Relaxed structures: R-3m Y2C(10-14) on P63mc Ru7B3(10-10)

4 cells of Y2C(10-14) on 3 of Ru7B3(10-10), with [20-2-1] along [1-210]; the film is strained by +0.9% and −2.4% in the plane and +0.6% along its normal. The learned potential PET-MAD placed the film on the substrate, for up to three pairs of terminations. DFT then relaxed up to 6 Å on each side of the interface, with the rest of the substrate held and the rest of the film rigid, and the same atoms of each slab alone.

The interface (36 B, 20 C, 84 Ru and 40 Y atoms), relaxed in r2SCAN+rVV10:
180
Lattice="0 7.4536 0 -14.0986 0 0 0 0 38.4" pbc="T T F"
Ru -12.176 3.712 6.973
Ru -7.477 3.712 6.973
Ru -2.777 3.712 6.973
Ru -9.762 3.729 7.697
Ru -5.063 3.729 7.697
Ru -0.363 3.729 7.697
Ru -11.016 1.491 8.105
Ru -6.316 1.491 8.105
Ru -1.617 1.491 8.105
B -13.085 2.025 8.112
B -8.386 2.025 8.112
B -3.686 2.025 8.112
B -13.085 5.42 8.111
B -8.385 5.42 8.111
B -3.686 5.42 8.111
Ru -11.022 5.961 8.104
Ru -6.323 5.961 8.104
Ru -1.623 5.961 8.104
Ru -13.267 7.453 8.794
Ru -8.567 7.453 8.794
Ru -3.867 7.453 8.794
Ru -11.769 3.727 9.433
Ru -7.069 3.727 9.433
Ru -2.37 3.727 9.433
B -10.575 7.449 9.551
B -5.876 7.449 9.551
B -1.176 7.449 9.551
Ru -9.398 2.327 10.038
Ru -4.699 2.327 10.038
Ru 0.001 2.327 10.038
Ru -9.398 5.122 10.037
Ru -4.699 5.122 10.037
Ru 0.001 5.122 10.037
Ru -11.77 1.396 10.652
Ru -7.07 1.396 10.652
Ru -2.371 1.396 10.652
Ru -11.772 6.054 10.656
Ru -7.073 6.054 10.656
Ru -2.373 6.054 10.656
B -12.898 3.728 11.187
B -8.198 3.728 11.187
B -3.499 3.728 11.187
Ru -14.07 0 11.391
Ru -9.37 0 11.391
Ru -4.671 0 11.391
Ru -10.876 3.726 12.019
Ru -6.177 3.726 12.019
Ru -1.477 3.726 12.019
B -10.504 1.607 12.35
B -5.805 1.607 12.35
B -1.105 1.607 12.35
B -10.504 5.847 12.35
B -5.805 5.847 12.35
B -1.105 5.847 12.35
Ru -13.269 2.366 12.788
Ru -8.569 2.366 12.788
Ru -3.87 2.366 12.788
Ru -13.269 5.087 12.788
Ru -8.569 5.087 12.788
Ru -3.87 5.087 12.788
Ru -11.744 0 13.018
Ru -7.044 0 13.018
Ru -2.345 0 13.018
Ru -4.679 0.008 14.139
Ru -0.018 0.003 14.092
Ru -9.396 7.446 14.108
Ru -11 2.359 14.321
Ru -6.171 2.389 14.327
Ru -11.013 5.096 14.336
Ru -1.487 2.326 14.393
Ru -6.16 5.082 14.35
Ru -1.477 5.116 14.417
B -8.11 1.601 14.733
B -3.43 1.605 14.824
B -8.093 5.846 14.75
B -3.396 5.881 14.843
B -12.978 1.61 14.872
B -12.994 5.824 14.873
Ru -8.599 3.733 15.04
Ru -13.346 3.724 15.166
Ru -3.756 3.741 15.239
Ru -7.061 0 15.668
Ru -11.853 7.437 15.71
Ru -2.345 0.03 15.88
B -10.469 3.74 15.975
B -5.779 3.742 16.025
B -1.202 3.578 16.252
Ru -9.492 1.405 16.388
Ru -9.468 6.02 16.385
Ru -4.7 1.442 16.498
Ru -4.69 6.091 16.506
Ru -0.12 1.435 16.675
Ru -0.051 5.919 16.71
Ru -7.164 2.349 16.851
Ru -11.811 2.372 16.919
Ru -11.763 5.08 16.999
Ru -7.114 5.149 16.958
Ru -2.42 5.062 17.323
B -8.433 7.419 17.615
Ru -2.448 2.248 17.689
B -12.985 7.441 17.719
B -3.473 0.162 17.802
Ru -9.49 3.739 17.846
Ru -4.936 3.781 17.919
Ru -6.373 0.003 18.131
Ru -10.789 7.402 18.138
Ru -0.08 3.603 18.161
Ru -1.371 7.361 18.461
B -10.584 2.037 18.62
B -6.434 2.145 18.687
B -10.681 5.398 18.91
B -6.25 5.449 18.9
B -0.868 5.381 18.92
Ru -8.519 1.543 19.09
Ru -8.536 5.909 19.063
Ru -4.233 6.142 19.102
Ru -12.705 1.571 19.166
Ru -12.872 5.936 19.193
Ru -4.63 1.533 19.273
B -1.105 1.912 19.587
Y -2.95 3.737 20.285
Y -10.278 3.506 20.737
Y -6.694 3.569 20.698
Y -6.681 0.023 21.021
Y -10.392 0.057 21
Y -13.699 3.68 20.993
Y -3.023 0.221 21.148
C -8.48 1.776 21.106
C -1.385 2.038 21.129
Y -13.876 0.146 21.247
C -12.129 1.843 21.202
C -4.796 1.899 21.158
Y -8.471 1.752 23.429
Y -11.972 1.789 23.524
Y -4.959 1.803 23.506
Y -1.428 1.879 23.532
C -6.674 0.031 23.644
C -10.244 0.019 23.662
C -13.791 0.091 23.73
C -3.149 0.103 23.672
Y -8.469 5.817 23.71
Y -4.909 5.841 23.713
Y -12.011 5.833 23.766
Y -1.425 5.849 23.811
Y -13.753 0.022 26.127
Y -10.229 0.022 26.127
Y -6.704 0.022 26.127
Y -3.179 0.022 26.127
C -11.991 5.761 26.229
C -8.466 5.761 26.229
C -4.941 5.761 26.229
C -1.417 5.761 26.229
Y -13.753 4.047 26.33
Y -10.229 4.047 26.33
Y -6.704 4.047 26.33
Y -3.179 4.047 26.33
Y -11.992 5.71 28.738
Y -8.467 5.71 28.738
Y -4.943 5.71 28.738
Y -1.418 5.71 28.738
Y -11.992 2.282 28.846
Y -8.467 2.282 28.846
Y -4.942 2.282 28.846
Y -1.418 2.282 28.846
C -13.757 3.996 28.823
C -10.233 3.996 28.823
C -6.708 3.996 28.823
C -3.183 3.996 28.823
C -11.996 2.145 31.254
C -8.472 2.145 31.254
C -4.947 2.145 31.254
C -1.422 2.145 31.254
Y -13.753 3.863 31.278
Y -10.229 3.863 31.278
Y -6.704 3.863 31.278
Y -3.179 3.863 31.278
Y -13.758 0.572 31.504
Y -10.233 0.572 31.504
Y -6.709 0.572 31.504
Y -3.184 0.572 31.504

The strained slab of R-3m Y2C(10-14) alone (20 C and 40 Y atoms), relaxed in r2SCAN+rVV10:
60
Lattice="0 7.4536 0 -14.0986 0 0 0 0 24" pbc="T T F"
Y -13.733 3.603 6.728
Y -10.208 3.603 6.728
Y -6.683 3.603 6.728
Y -3.159 3.603 6.728
Y -13.727 0.311 6.953
Y -10.203 0.311 6.953
Y -6.678 0.311 6.953
Y -3.154 0.311 6.953
C -11.972 2.032 6.98
C -8.448 2.032 6.98
C -4.923 2.032 6.98
C -1.398 2.032 6.98
C -13.727 0.185 9.4
C -10.203 0.185 9.4
C -6.678 0.185 9.4
C -3.154 0.185 9.4
Y -11.963 1.896 9.386
Y -8.438 1.896 9.386
Y -4.913 1.896 9.386
Y -1.388 1.896 9.386
Y -11.959 5.919 9.487
Y -8.434 5.919 9.487
Y -4.91 5.919 9.487
Y -1.385 5.919 9.487
Y -13.719 0.132 11.894
Y -10.194 0.132 11.894
Y -6.67 0.132 11.894
Y -3.145 0.132 11.894
C -11.956 5.87 11.996
C -8.432 5.87 11.996
C -4.907 5.87 11.996
C -1.383 5.87 11.996
Y -13.719 4.156 12.098
Y -10.194 4.156 12.098
Y -6.67 4.156 12.098
Y -3.145 4.156 12.098
Y -11.958 5.82 14.506
Y -8.433 5.82 14.506
Y -4.909 5.82 14.506
Y -1.384 5.82 14.506
Y -11.958 2.391 14.614
Y -8.433 2.391 14.614
Y -4.908 2.391 14.614
Y -1.384 2.391 14.614
C -13.723 4.105 14.591
C -10.198 4.105 14.591
C -6.674 4.105 14.591
C -3.149 4.105 14.591
C -11.962 2.255 17.022
C -8.437 2.255 17.022
C -4.913 2.255 17.022
C -1.388 2.255 17.022
Y -13.719 3.972 17.046
Y -10.195 3.972 17.046
Y -6.67 3.972 17.046
Y -3.145 3.972 17.046
Y -13.724 0.681 17.272
Y -10.199 0.681 17.272
Y -6.675 0.681 17.272
Y -3.15 0.681 17.272

The interface (36 B, 20 C, 84 Ru and 40 Y atoms), relaxed in r2SCAN+rVV10:
180
Lattice="0 7.4536 0 -14.0986 0 0 0 0 38.4" pbc="T T F"
Ru -9.605 3.723 7.251
Ru -4.905 3.723 7.251
Ru -0.206 3.723 7.251
Ru -10.959 1.412 7.48
Ru -6.26 1.412 7.48
Ru -1.56 1.412 7.48
B -13.048 2.009 7.51
B -8.348 2.009 7.51
B -3.649 2.009 7.51
B -13.056 5.44 7.504
B -8.356 5.44 7.504
B -3.657 5.44 7.504
Ru -10.963 6.035 7.476
Ru -6.264 6.035 7.476
Ru -1.564 6.035 7.476
Ru -13.222 7.452 8.121
Ru -8.523 7.452 8.121
Ru -3.823 7.452 8.121
Ru -11.904 3.724 8.397
Ru -7.205 3.724 8.397
Ru -2.505 3.724 8.397
B -10.552 7.448 8.902
B -5.853 7.448 8.902
B -1.153 7.448 8.902
Ru -9.442 2.343 9.417
Ru -4.742 2.343 9.417
Ru -0.043 2.343 9.417
Ru -9.442 5.108 9.415
Ru -4.743 5.108 9.415
Ru -0.043 5.108 9.415
Ru -11.804 1.428 9.971
Ru -7.104 1.428 9.971
Ru -2.405 1.428 9.971
Ru -11.806 6.022 9.973
Ru -7.106 6.022 9.973
Ru -2.407 6.022 9.973
B -12.779 3.728 10.374
B -8.079 3.728 10.374
B -3.38 3.728 10.374
Ru -14.094 0 10.72
Ru -9.395 0 10.72
Ru -4.695 0 10.72
Ru -10.934 3.726 11.359
Ru -6.234 3.726 11.359
Ru -1.535 3.726 11.359
B -10.505 1.61 11.647
B -5.805 1.61 11.647
B -1.106 1.61 11.647
B -10.505 5.843 11.647
B -5.805 5.843 11.647
B -1.105 5.843 11.647
Ru -13.269 2.366 12.081
Ru -8.569 2.366 12.081
Ru -3.87 2.366 12.081
Ru -13.269 5.087 12.081
Ru -8.569 5.087 12.081
Ru -3.87 5.087 12.081
Ru -11.744 0 12.311
Ru -7.044 0 12.311
Ru -2.345 0 12.311
Ru -14.093 0 13.422
Ru -9.394 0 13.422
Ru -4.694 0 13.422
Ru -10.9 2.386 13.678
Ru -6.241 2.372 13.661
Ru -1.48 2.379 13.658
Ru -10.925 5.097 13.688
Ru -6.225 5.087 13.662
Ru -1.5 5.082 13.668
B -12.814 1.595 14.094
B -8.191 1.63 14.104
B -3.42 1.593 14.069
B -12.862 5.85 14.104
B -8.165 5.849 14.108
B -3.458 5.83 14.071
Ru -13.221 3.728 14.429
Ru -8.573 3.74 14.416
Ru -3.857 3.714 14.37
Ru -7.088 0.022 14.987
Ru -2.379 7.426 14.989
Ru -11.757 7.452 15.096
B -5.705 3.733 15.354
B -0.991 3.725 15.378
B -10.438 3.786 15.422
Ru -4.759 1.43 15.755
Ru -0.033 1.36 15.756
Ru -9.452 1.454 15.83
Ru -4.761 6.027 15.768
Ru -0.049 6.046 15.813
Ru -9.471 6.058 15.808
Ru -2.382 2.312 16.239
Ru -7.096 2.389 16.328
Ru -7.093 5.099 16.317
Ru -2.438 5.076 16.309
Ru -11.791 2.351 16.359
Ru -11.801 5.145 16.491
B -8.266 0.035 16.937
B -3.622 7.443 16.935
B -12.918 7.31 17.045
Ru -4.896 3.739 17.323
Ru -0.207 3.706 17.341
Ru -9.573 3.745 17.397
Ru -6.185 0.005 17.48
Ru -1.568 0.009 17.507
Ru -10.842 0.042 17.691
B -5.847 5.467 18.125
B -1.293 2.016 18.229
B -1.475 5.352 18.196
Ru -13.384 1.417 18.326
B -6.096 2.04 18.34
Ru -4.034 1.438 18.38
Ru -8.511 1.53 18.398
B -10.645 5.435 18.426
Ru -8.555 6.046 18.437
Ru -2.656 3.54 18.48
Ru -3.788 5.974 18.546
B -10.625 2.002 18.564
Ru -11.95 3.636 18.576
Ru -7.231 3.878 18.655
Ru -13.682 6.001 18.666
Y -1.883 0.289 20.321
C -7.458 5.437 20.321
Y -5.704 7.403 20.27
Y -5.162 3.964 20.45
Y -9.389 3.98 20.544
Y -12.306 0.264 20.625
Y -1.733 4.426 20.74
C -3.701 5.979 20.684
Y -9.1 7.411 20.665
C -0.032 6.136 20.814
Y -12.516 4.367 20.995
C -10.801 5.985 21.239
Y -7.24 5.532 22.828
Y -3.751 5.808 23.029
C -5.453 3.972 23.204
Y -0.17 5.939 23.196
C -8.979 3.92 23.338
C -1.929 4.124 23.289
Y -7.213 2.283 23.371
Y -3.656 2.389 23.362
Y -0.179 2.421 23.433
C -12.536 4.079 23.423
Y -10.676 5.734 23.436
Y -10.766 2.335 23.469
Y -12.506 4.006 25.778
Y -8.981 4.006 25.778
Y -5.457 4.006 25.778
Y -1.932 4.006 25.778
C -10.744 2.292 25.88
C -7.219 2.292 25.88
C -3.694 2.292 25.88
C -0.17 2.292 25.88
Y -12.506 0.577 25.982
Y -8.981 0.577 25.982
Y -5.457 0.577 25.982
Y -1.932 0.577 25.982
Y -10.745 2.241 28.39
Y -7.22 2.241 28.39
Y -3.696 2.241 28.39
Y -0.171 2.241 28.39
C -12.51 0.527 28.474
C -8.986 0.527 28.474
C -5.461 0.527 28.474
C -1.936 0.527 28.474
Y -10.745 6.266 28.498
Y -7.22 6.266 28.498
Y -3.695 6.266 28.498
Y -0.171 6.266 28.498
Y -12.506 0.393 30.93
Y -8.982 0.393 30.93
Y -5.457 0.393 30.93
Y -1.932 0.393 30.93
C -10.749 6.13 30.906
C -7.224 6.13 30.906
C -3.7 6.13 30.906
C -0.175 6.13 30.906
Y -12.511 4.556 31.155
Y -8.986 4.556 31.155
Y -5.462 4.556 31.155
Y -1.937 4.556 31.155

The interface (36 B, 20 C, 84 Ru and 40 Y atoms), relaxed in r2SCAN+rVV10:
180
Lattice="0 7.4536 0 -14.0986 0 0 0 0 38.4" pbc="T T F"
Ru -10.918 1.348 7.184
Ru -6.218 1.348 7.184
Ru -1.518 1.348 7.184
Ru -10.92 6.097 7.184
Ru -6.221 6.097 7.184
Ru -1.521 6.097 7.184
B -12.86 2.057 7.477
B -8.161 2.057 7.477
B -3.461 2.057 7.477
B -12.863 5.39 7.471
B -8.163 5.39 7.471
B -3.464 5.39 7.471
Ru -13.184 7.45 7.778
Ru -8.485 7.45 7.778
Ru -3.785 7.45 7.778
Ru -11.814 3.725 8.292
Ru -7.115 3.725 8.292
Ru -2.415 3.725 8.292
B -10.492 7.449 8.635
B -5.793 7.449 8.635
B -1.093 7.449 8.635
Ru -9.451 2.34 9.102
Ru -4.751 2.34 9.102
Ru -0.052 2.34 9.102
Ru -9.451 5.108 9.101
Ru -4.752 5.108 9.101
Ru -0.052 5.108 9.101
Ru -11.781 1.415 9.663
Ru -7.082 1.415 9.663
Ru -2.382 1.415 9.663
Ru -11.783 6.034 9.664
Ru -7.084 6.034 9.664
Ru -2.384 6.034 9.664
B -12.853 3.726 10.126
B -8.153 3.726 10.126
B -3.454 3.726 10.126
Ru -14.079 0 10.459
Ru -9.379 0 10.459
Ru -4.679 0 10.459
Ru -10.912 3.725 11.019
Ru -6.212 3.725 11.019
Ru -1.513 3.725 11.019
B -10.499 1.609 11.369
B -5.8 1.609 11.369
B -1.1 1.609 11.369
B -10.5 5.843 11.368
B -5.8 5.843 11.368
B -1.101 5.843 11.368
Ru -13.259 2.356 11.789
Ru -8.56 2.356 11.789
Ru -3.86 2.356 11.789
Ru -13.258 5.098 11.788
Ru -8.559 5.098 11.788
Ru -3.859 5.098 11.788
Ru -11.744 0 12.023
Ru -7.044 0 12.023
Ru -2.345 0 12.023
Ru -14.093 0 13.134
Ru -9.394 0 13.134
Ru -4.694 0 13.134
Ru -10.919 2.366 13.364
Ru -6.219 2.366 13.364
Ru -1.52 2.366 13.364
Ru -10.919 5.087 13.364
Ru -6.219 5.087 13.364
Ru -1.52 5.087 13.364
B -12.877 1.62 13.825
B -8.159 1.616 13.812
B -3.454 1.614 13.808
B -12.854 5.843 13.812
B -8.15 5.845 13.803
B -3.435 5.856 13.788
Ru -13.267 3.726 14.146
Ru -8.538 3.727 14.099
Ru -3.855 3.728 14.075
Ru -7.069 0.007 14.713
Ru -2.339 0.012 14.729
Ru -11.744 0.011 14.752
B -10.528 3.707 14.99
B -1.112 3.704 15.053
B -5.648 3.715 15.182
Ru -4.739 6.011 15.445
Ru -9.463 1.386 15.512
Ru -0.058 1.399 15.534
Ru -4.757 1.47 15.488
Ru -9.449 6.076 15.493
Ru -0.044 6.078 15.474
Ru -11.786 5.122 16.029
Ru -7.068 5.117 16.041
Ru -2.391 5.134 15.981
Ru -11.794 2.334 16.087
Ru -7.092 2.311 16.088
Ru -2.409 2.311 16.064
B -8.262 0.027 16.643
B -3.562 0.051 16.558
B -12.889 0.095 16.667
Ru -9.361 3.731 16.71
Ru -0.275 3.719 17.014
Ru -4.86 3.662 17.209
Ru -6.181 7.437 17.189
Ru -1.563 0.006 17.404
Ru -10.905 0.012 17.454
B -1.432 5.343 17.876
B -10.514 5.36 17.871
B -10.564 2.123 18.006
B -1.441 2.093 18.015
B -6.045 5.346 17.955
Ru -13.413 6.037 17.998
Ru -3.877 6.02 17.981
B -6.06 2.012 18.071
Ru -8.474 5.944 18.116
Ru -3.891 1.348 18.152
Ru -13.46 1.478 18.238
Ru -8.529 1.537 18.166
Ru -12.052 3.759 18.179
Ru -2.616 3.764 18.712
Ru -7.072 3.73 18.922
Ru -9.664 3.804 19.243
Ru -14.003 3.966 19.684
Y -5.632 7.174 19.884
Ru -4.861 4.729 20.134
Y -11.692 5.987 20.303
Y -1.912 6.149 20.333
Y -11.761 2.283 20.749
C -3.031 3.975 20.689
Y -1.439 2.053 20.782
Y -4.792 2.288 20.878
C -6.627 3.944 20.859
Y -8.324 5.74 20.94
Y -8.302 2.193 21.09
C -10.097 4.081 21.123
C -13.822 5.094 21.089
Y -3.063 4.043 23.105
Y -13.674 4.021 23.209
Y -6.508 4.041 23.252
C -11.924 2.313 23.42
C -1.307 2.316 23.378
Y -10.147 4.034 23.42
Y -13.642 0.606 23.488
C -4.79 2.32 23.451
Y -10.124 0.635 23.582
Y -6.585 0.646 23.578
Y -3.07 0.642 23.557
C -8.347 2.331 23.566
Y -11.876 2.293 25.924
Y -8.352 2.293 25.924
Y -4.827 2.293 25.924
Y -1.302 2.293 25.924
C -13.639 0.579 26.026
C -10.114 0.579 26.026
C -6.589 0.579 26.026
C -3.064 0.579 26.026
Y -11.876 6.318 26.127
Y -8.352 6.318 26.127
Y -4.827 6.318 26.127
Y -1.302 6.318 26.127
Y -13.64 0.528 28.535
Y -10.115 0.528 28.535
Y -6.59 0.528 28.535
Y -3.066 0.528 28.535
Y -13.639 4.553 28.643
Y -10.115 4.553 28.643
Y -6.59 4.553 28.643
Y -3.066 4.553 28.643
C -11.88 6.267 28.62
C -8.356 6.267 28.62
C -4.831 6.267 28.62
C -1.306 6.267 28.62
C -13.644 4.417 31.051
C -10.119 4.417 31.051
C -6.594 4.417 31.051
C -3.07 4.417 31.051
Y -11.876 6.134 31.075
Y -8.352 6.134 31.075
Y -4.827 6.134 31.075
Y -1.303 6.134 31.075
Y -11.881 2.843 31.301
Y -8.357 2.843 31.301
Y -4.832 2.843 31.301
Y -1.307 2.843 31.301
